Relaxed structures from a DFT study of interstitial C in HfZrO4 (P-1)

They can include metastable forms and reference structures, such as a clean host or a free molecule. Learned potentials proposed many of the starting structures, and made any amorphous part.

A periodic cell (CHf12O48Zr12), relaxed in DD-RSH-CAM:
73
Lattice="-6.0065 5.1987 -5.2178 -6.0416 -5.2094 -5.2139 -3.3502 0.0228 10.493" pbc="T T T"
O -8.594 -0.844 -7.077
Zr -10.308 0.191 -6.706
Hf -7.404 -2.376 -6.352
Hf -7.397 2.782 -6.316
O -9.121 1.705 -6.026
O -10.949 -1.256 -5.331
O -6.282 -3.881 -5.098
O -6.283 1.238 -5.101
O -11.407 1.278 -5.059
O -8.143 -1.673 -4.457
O -8.166 3.511 -4.437
Hf -9.838 -2.789 -4.101
Hf -4.815 -2.677 -4.098
Hf -9.845 2.402 -4.117
Zr -6.985 -0.185 -3.691
Zr -12.09 -0.207 -3.643
O -8.645 0.928 -3.371
O -10.505 -1.306 -2.716
O -5.409 -1.301 -2.707
O -5.336 3.895 -2.745
O -5.817 -3.824 -2.473
O -5.818 1.37 -2.469
O -10.936 1.384 -2.427
O -12.867 -1.027 -1.862
O -7.71 -0.898 -1.816
O -2.567 -0.902 -1.811
O -7.653 4.317 -1.847
Zr -9.381 0.244 -1.472
Zr -4.245 0.24 -1.491
Zr -14.508 0.128 -1.381
Hf -6.475 2.837 -1.078
Hf -6.51 -2.364 -1.042
O -3.066 1.742 -0.783
O -8.164 -3.509 -0.699
O -8.133 1.709 -0.742
O -4.943 -1.257 -0.098
O -10.057 -1.25 -0.109
C -12.954 0.443 0.218
O -5.358 1.295 0.169
O -10.4 1.352 0.168
O -7.26 -1.665 0.808
O -7.242 3.569 0.758
O -12.265 -1.94 0.951
Hf -8.95 -2.823 1.183
Hf -8.897 2.41 1.151
Zr -11.204 -0.196 1.476
Zr -0.914 -0.213 1.502
Zr -6.047 -0.207 1.559
O -12.946 0.949 1.731
O -7.706 0.939 1.898
O -2.585 0.951 1.852
O -7.718 -4.23 1.987
O -9.585 -1.355 2.544
O -4.459 -1.304 2.517
O -9.612 3.862 2.552
O -10.107 -3.86 2.8
O -10.053 1.347 2.776
O -4.897 1.366 2.788
O -6.801 -0.938 3.425
Zr -8.504 0.229 3.737
Zr -3.318 0.269 3.732
Hf -5.481 -2.295 4.181
Hf -5.588 2.808 4.202
O -7.299 1.683 4.505
O -7.089 -3.591 4.643
O -9.162 -1.263 5.149
O -3.999 -1.225 5.14
O -9.24 3.871 5.17
O -4.437 1.273 5.394
O -6.367 -1.665 6.041
Hf -8.029 2.387 6.37
Zr -5.159 -0.183 6.813
O -6.898 0.851 7.118

A periodic cell (CHf12O48Zr12, charge +2), relaxed in HSE06:
73
Lattice="-6.0065 5.1987 -5.2178 -6.0416 -5.2094 -5.2139 -3.3502 0.0228 10.493" pbc="T T T"
O -8.515 -0.893 -7.127
Zr -10.287 0.138 -6.665
Hf -7.366 -2.437 -6.311
Hf -7.405 2.826 -6.323
O -9.096 1.673 -6.091
O -10.915 -1.281 -5.312
O -6.299 -3.933 -5.088
O -11.391 1.244 -5.083
O -6.272 1.234 -5.094
O -8.127 -1.728 -4.442
O -8.146 3.465 -4.428
Hf -9.824 -2.836 -4.122
Hf -4.829 2.307 -4.109
Hf -9.849 2.386 -4.118
Zr -12.043 -0.227 -3.654
Zr -6.99 -0.234 -3.68
O -8.671 0.876 -3.388
O -10.447 -1.361 -2.687
O -5.38 -1.315 -2.732
O -5.313 3.848 -2.729
O -5.685 -3.86 -2.504
O -5.854 1.337 -2.493
O -10.96 1.335 -2.437
O -12.769 -0.95 -1.811
O -7.686 -0.904 -1.78
O -2.553 -0.865 -1.818
O -7.625 4.325 -1.805
Zr -9.372 0.225 -1.482
Zr -4.251 0.224 -1.513
Zr -14.443 0.193 -1.396
Hf -6.462 -2.401 -1.076
Hf -6.476 2.803 -1.068
O -8.176 -3.509 -0.758
O -8.185 1.734 -0.774
O -3.057 1.727 -0.798
O -4.91 -1.28 -0.119
O -10.082 -1.299 -0.011
O -5.366 1.263 0.127
O -10.47 1.269 0.182
C -13.199 -0.181 0.573
O -7.199 -1.744 0.841
O -12.546 -1.309 0.78
O -7.181 3.476 0.808
Hf -8.882 -2.884 1.142
Hf -8.898 2.45 1.121
Zr -6.033 -0.221 1.532
Zr -0.929 -0.231 1.51
O -12.909 0.691 1.506
Zr -10.818 -0.19 1.675
O -2.595 0.89 1.833
O -7.75 -4.373 1.864
O -7.755 0.888 1.864
O -4.456 -1.35 2.506
O -9.457 -1.363 2.583
O -9.586 3.864 2.55
O -4.908 1.353 2.735
O -10.078 -3.853 2.77
O -10.03 1.345 2.797
O -6.678 -0.771 3.506
Zr -3.336 0.208 3.727
Zr -8.377 0.263 3.795
Hf -5.5 2.782 4.093
Hf -5.583 -2.376 4.172
O -7.386 -3.279 4.353
O -7.253 1.791 4.548
O -9.153 -1.239 5.17
O -4.005 -1.246 5.152
O -9.23 3.875 5.165
O -4.484 1.302 5.368
O -6.31 -1.765 6.127
Hf -8.124 -2.662 6.292
Zr -5.128 -0.184 6.801
O -6.842 0.977 7.084

A periodic cell (CHf12O48Zr12, charge +1, net moment 1 μB), relaxed in DD-RSH-CAM:
73
Lattice="-6.0065 5.1987 -5.2178 -6.0416 -5.2094 -5.2139 -3.3502 0.0228 10.493" pbc="T T T"
O -8.6 -0.889 -7.105
Zr -10.273 0.214 -6.749
Hf -7.42 -2.345 -6.369
Hf -7.383 2.74 -6.327
O -9.068 1.664 -5.957
O -10.938 -1.268 -5.344
O -6.2 -3.948 -5.154
O -6.251 1.217 -5.124
O -11.396 1.264 -5.086
O -8.143 -1.693 -4.475
O -8.119 3.487 -4.445
Hf -9.841 -2.815 -4.127
Hf -4.746 -2.786 -4.097
Hf -9.8 2.379 -4.124
Zr -12.049 -0.162 -3.718
Zr -6.942 -0.226 -3.714
O -8.614 0.894 -3.367
O -5.326 3.858 -2.779
O -10.587 -1.355 -2.716
O -5.377 -1.36 -2.741
O -5.845 -3.864 -2.498
O -5.794 1.341 -2.48
O -10.914 1.355 -2.481
O -2.545 -0.942 -1.871
O -7.685 -0.916 -1.835
O -7.622 4.299 -1.826
O -12.734 -0.665 -1.559
Zr -9.35 0.225 -1.489
Zr -4.228 0.207 -1.521
Hf -6.495 -2.388 -1.08
Hf -6.435 2.805 -1.079
O -8.119 1.707 -0.752
O -3.045 1.702 -0.806
O -8.181 -3.498 -0.748
C -12.622 0.195 -0.436
O -10.029 -1.283 -0.13
O -4.919 -1.279 -0.125
O -10.393 1.338 0.135
O -5.343 1.271 0.139
O -7.231 -1.716 0.792
O -12.268 -1.945 0.915
O -7.18 3.512 0.873
Hf -8.954 -2.788 1.121
Hf -8.881 2.369 1.129
Zr -11.288 -0.19 1.436
Zr -6.028 -0.233 1.527
Zr -0.899 -0.24 1.499
O -7.708 0.875 1.846
O -2.57 0.917 1.821
O -7.795 -4.316 1.894
O -12.855 1.042 1.954
O -9.605 -1.339 2.507
O -4.433 -1.331 2.497
O -9.597 3.873 2.506
O -10.157 -3.848 2.743
O -4.882 1.321 2.75
O -10.025 1.353 2.751
O -6.783 -0.955 3.398
Zr -8.732 -5.035 3.679
Zr -8.495 0.195 3.698
Zr -3.29 0.234 3.701
Hf -5.458 -2.321 4.121
Hf -5.514 2.717 4.199
O -7.069 -3.751 4.443
O -7.306 1.756 4.399
O -9.149 -1.302 5.114
O -3.994 -1.238 5.113
O -9.192 3.892 5.11
O -4.462 1.268 5.34
O -6.368 -1.724 5.947
Hf -8.032 2.375 6.336
Zr -5.204 -0.237 6.732
O -6.909 0.806 7.039

A periodic cell (CHf12O48Zr12, charge +3, atomic moments summing to 0.8 μB), relaxed in r2SCAN:
73
Lattice="-6.0065 5.1987 -5.2178 -6.0416 -5.2094 -5.2139 -3.3502 0.0228 10.493" pbc="T T T"
O -8.354 -0.658 -6.858
Zr -10.235 0.199 -6.708
Hf -7.416 2.835 -6.321
O -9.162 1.854 -6.092
O -10.868 -1.291 -5.302
O -6.275 -3.887 -5.128
O -11.401 1.254 -5.072
O -6.378 1.259 -5.149
O -8.124 -1.864 -4.486
O -8.065 3.414 -4.377
Hf -5.01 2.433 -4.19
Hf -9.816 2.385 -4.107
Hf -9.89 -2.728 -4.027
Zr -6.997 -0.27 -3.703
Zr -12.048 -0.188 -3.643
O -8.705 0.812 -3.434
O -5.322 -1.347 -2.69
O -5.373 3.872 -2.706
O -10.468 -1.36 -2.643
O -5.828 -3.834 -2.497
O -5.857 1.316 -2.529
O -10.944 1.36 -2.432
O -7.675 -0.928 -1.804
O -7.629 4.352 -1.768
O -2.484 -0.744 -1.749
O -12.734 -0.854 -1.62
O -3.056 2.024 -1.593
Zr -4.338 0.058 -1.51
Zr -14.464 0.25 -1.451
Zr -9.377 0.224 -1.45
Hf -6.436 2.836 -1.074
Hf -6.501 -2.437 -1.048
O -8.231 -3.453 -0.781
O -8.114 1.707 -0.769
O -4.934 -1.301 -0.078
O -10.18 -1.281 0.004
O -5.177 1.279 0.076
O -10.451 1.304 0.168
O -7.243 -1.719 0.844
O -7.133 3.456 0.843
Hf -8.941 -2.806 1.125
Hf -8.861 2.401 1.114
O -12.164 -2.143 1.509
Zr -0.936 -0.15 1.523
Zr -6.018 -0.225 1.553
Zr -11.079 -0.102 1.67
O -2.691 0.871 1.718
O -7.762 -4.334 1.838
O -12.92 0.75 1.771
O -7.697 0.919 1.877
O -4.442 -1.351 2.518
O -9.473 -1.308 2.589
O -9.524 3.86 2.553
O -10.035 -3.804 2.746
O -10.032 1.399 2.746
O -4.954 1.393 2.753
O -6.688 -0.802 3.516
Zr -3.345 0.204 3.712
Zr -8.418 0.277 3.775
Hf -5.562 -2.382 4.19
Hf -10.526 -2.281 4.168
Hf -5.541 2.757 4.161
O -7.306 -3.389 4.462
O -7.326 1.871 4.559
O -3.952 -1.283 5.143
O -9.068 -1.22 5.22
O -9.165 3.986 5.168
O -4.483 1.25 5.352
O -6.272 -1.745 6.152
Hf -8.016 -2.81 6.372
Zr -4.99 -0.267 6.757
O -6.826 0.904 6.986
C -6.568 2.124 7.579

A periodic cell (CHf12O48Zr12, charge +1, atomic moments summing to 0.7 μB), relaxed in r2SCAN:
73
Lattice="-6.0065 5.1987 -5.2178 -6.0416 -5.2094 -5.2139 -3.3502 0.0228 10.493" pbc="T T T"
O -8.553 -0.847 -6.982
Zr -10.271 0.238 -6.7
Hf -7.405 -2.367 -6.302
Hf -7.329 2.789 -6.293
O -9.068 1.754 -5.994
O -10.931 -1.274 -5.302
O -6.303 -3.947 -5.08
O -11.387 1.29 -5.062
O -6.268 1.291 -5.055
O -8.16 -1.739 -4.395
O -8.097 3.465 -4.4
Hf -4.83 -2.867 -4.082
Hf -9.86 -2.8 -4.096
Hf -9.803 2.39 -4.097
Zr -12.053 -0.206 -3.654
Zr -6.937 -0.221 -3.685
O -8.638 0.893 -3.379
O -10.468 -1.353 -2.681
O -5.348 -1.36 -2.685
O -5.336 3.883 -2.702
O -5.877 -3.85 -2.465
O -5.731 1.369 -2.47
O -10.942 1.375 -2.446
O -7.644 -0.862 -1.767
O -2.465 -0.865 -1.817
O -12.698 -0.762 -1.68
O -7.647 4.32 -1.745
Zr -9.36 0.231 -1.462
Zr -4.244 0.171 -1.452
Zr -14.44 0.266 -1.413
Hf -6.485 -2.378 -1.051
Hf -6.444 2.821 -1.048
O -3.076 1.734 -0.852
O -8.186 -3.447 -0.76
O -8.158 1.731 -0.729
O -4.881 -1.269 -0.075
O -10.027 -1.226 -0.038
O -10.504 1.328 0.194
O -5.368 1.282 0.154
O -7.216 -1.697 0.803
O -12.324 -1.769 0.949
O -7.191 3.477 0.869
Hf -8.916 -2.743 1.149
Hf -8.877 2.354 1.187
Zr -11.14 -0.173 1.622
Zr -6.007 -0.215 1.568
Zr -0.945 -0.219 1.555
O -2.659 0.887 1.825
O -7.767 -4.281 1.876
O -7.719 0.873 1.888
O -12.879 0.968 1.886
O -4.407 -1.345 2.549
O -9.584 -1.332 2.575
O -9.46 3.859 2.585
O -10.062 -3.824 2.81
O -10.059 1.377 2.803
O -4.952 1.363 2.806
O -6.762 -1.009 3.379
Zr -3.351 0.251 3.761
Zr -8.363 0.209 3.871
Hf -5.531 -2.409 4.145
Hf -5.562 2.849 4.198
O -7.372 1.983 4.387
O -7.271 -3.423 4.57
O -9.237 -1.32 5.189
O -4.059 -1.263 5.2
O -9.124 3.965 5.2
O -4.428 1.347 5.41
C -7.023 -0.159 5.751
O -6.55 -1.446 6.099
Hf -8.086 2.524 6.337
Zr -4.89 -0.144 6.861
O -6.929 0.689 6.874

A periodic cell (CHf12O48Zr12, charge +1, atomic moments summing to 0.7 μB), relaxed in r2SCAN:
73
Lattice="-6.0065 5.1987 -5.2178 -6.0416 -5.2094 -5.2139 -3.3502 0.0228 10.493" pbc="T T T"
O -8.57 -0.87 -7.062
Zr -10.282 0.218 -6.743
Hf -7.412 -2.351 -6.362
Hf -7.374 2.745 -6.324
O -9.074 1.7 -5.978
O -10.922 -1.279 -5.329
O -6.224 -3.933 -5.158
O -6.262 1.229 -5.137
O -11.409 1.272 -5.1
O -8.131 -1.728 -4.447
O -8.104 3.451 -4.415
Hf -9.846 -2.818 -4.128
Hf -4.752 -2.787 -4.103
Hf -9.805 2.381 -4.124
Zr -12.045 -0.168 -3.723
Zr -6.93 -0.228 -3.713
O -8.646 0.865 -3.408
O -5.295 3.849 -2.768
O -10.558 -1.366 -2.705
O -5.348 -1.372 -2.73
O -5.876 -3.851 -2.506
O -10.942 1.363 -2.49
O -5.821 1.356 -2.495
O -7.652 -0.89 -1.796
O -2.517 -0.915 -1.833
O -7.588 4.326 -1.787
O -12.71 -0.664 -1.556
Zr -9.353 0.224 -1.489
Zr -4.237 0.209 -1.521
Hf -6.486 -2.387 -1.078
Hf -6.429 2.803 -1.08
O -8.192 -3.462 -0.775
O -8.13 1.742 -0.78
O -3.056 1.735 -0.83
C -12.617 0.185 -0.433
O -10.022 -1.288 -0.119
O -4.903 -1.288 -0.113
O -10.403 1.346 0.13
O -5.358 1.278 0.126
O -7.221 -1.751 0.818
O -12.267 -1.958 0.932
O -7.172 3.478 0.891
Hf -8.96 -2.786 1.118
Hf -8.885 2.37 1.127
Zr -11.277 -0.184 1.448
Zr -6.018 -0.235 1.525
Zr -0.89 -0.238 1.495
O -7.736 0.851 1.807
O -2.6 0.892 1.784
O -7.819 -4.332 1.86
O -12.877 1.035 1.939
O -9.58 -1.352 2.516
O -4.406 -1.346 2.508
O -9.578 3.849 2.508
O -10.18 -3.833 2.733
O -4.912 1.329 2.741
O -10.056 1.358 2.744
O -6.761 -0.943 3.431
Zr -8.743 -5.03 3.675
Zr -8.5 0.199 3.696
Zr -3.297 0.233 3.702
Hf -5.453 -2.328 4.125
Hf -5.512 2.711 4.195
O -7.083 -3.727 4.437
O -7.316 1.795 4.369
O -9.135 -1.302 5.124
O -3.98 -1.248 5.123
O -9.17 3.888 5.121
O -4.474 1.269 5.332
O -6.363 -1.75 5.966
Hf -8.036 2.386 6.333
Zr -5.2 -0.241 6.731
O -6.942 0.787 6.998
